Relaxed point defects in Ba2LiIrO6 (Fm-3m)

Each is one defect in a periodic cell, named by the atoms that it adds and removes. Nearby atoms may have rearranged, and its site needn't be the most stable one. Unless it was free, the lattice is the bulk crystal's, which may come from another functional.

One O vacancy (Ba16Ir8Li8O47, net moment 0.4 μB), relaxed in r2SCAN:
79
Lattice="-8.0756 -8.0756 0 8.0756 0 -8.129 16.1512 -16.1512 -16.2581" pbc="T T T"
Ba 14.057 -22.147 -22.259
O 16.135 -20.225 -22.241
O 20.198 -16.151 -22.219
O 12.116 -22.316 -20.32
Li 12.118 -20.189 -20.323
O 14.222 -20.189 -20.323
Ir 16.134 -20.189 -20.323
O 16.135 -18.287 -20.345
O 18.272 -16.151 -20.319
Ba 14.057 -18.231 -18.386
Ba 18.22 -14.054 -18.411
Ba 18.164 -10.089 -18.284
O 12.108 -20.187 -18.172
O 16.066 -16.151 -18.156
O 8.562 -22.562 -16.258
O 10.2 -20.166 -16.258
Ir 12.105 -20.185 -16.258
Li 8.098 -20.024 -16.258
O 12.124 -18.274 -16.258
O 8.078 -18.054 -16.258
Ir 8.085 -16.151 -16.258
O 9.985 -16.151 -16.258
Li 11.972 -16.151 -16.258
O 14.156 -16.151 -16.258
Ir 15.943 -16.151 -16.258
O 12.124 -14.028 -16.258
O 14.024 -12.136 -16.258
O 8.08 -16.151 -14.353
O 12.108 -12.115 -14.344
Ba 10.089 -18.164 -14.232
Ba 10.089 -14.138 -14.232
Ba 14.129 -10.098 -14.24
O 8.059 -12.078 -14.112
Ba 10.144 -10.173 -14.105
O 12.039 -8.076 -14.14
O 5.927 -16.151 -12.242
Li 8.055 -16.151 -12.24
O 8.059 -14.016 -12.216
Li 4.042 -12.113 -12.194
O 6.146 -12.113 -12.194
Ir 8.059 -12.113 -12.194
O 9.976 -12.113 -12.194
O 8.059 -10.211 -12.171
O 12.116 -9.987 -12.196
O 10.197 -8.076 -12.197
Ir 12.101 -8.076 -12.209
O 12.116 -6.164 -12.196
Li 8.055 -8.076 -12.147
O 4.046 -16.151 -10.297
Ba 5.982 -14.071 -10.257
O 8.059 -12.149 -10.275
Ba 10.089 -6.063 -10.155
Ba 6.053 -10.098 -10.147
Ba 6.053 -6.054 -10.147
O 4.033 -12.115 -10.043
O 8.08 -8.076 -10.034
O 0.003 -14.249 -8.129
Li 0.022 -12.278 -8.129
O 2.124 -12.137 -8.129
Ir 4.029 -12.117 -8.129
O 4.002 -10.197 -8.129
O 0.487 -9.741 -8.129
Li 4.286 -8.076 -8.129
O 6.181 -8.076 -8.129
O 4.002 -5.954 -8.129
O 5.948 -4.015 -8.129
O -0.085 -8.076 -6.231
O 4.033 -4.036 -6.215
Ba 6.053 -6.054 -6.111
Ba -2.094 -10.155 -6.001
Ba 2.068 -5.978 -5.976
O -4.036 -9.987 -4.062
O 1.9 -4.038 -4.065
Ir -4.05 -8.076 -4.049
O -2.148 -8.076 -4.016
O -0.017 -5.94 -4.042
Ba 2.068 -2.098 -2.153
O -4.113 -8.076 -2.118
O -0.016 -4.002 -2.146
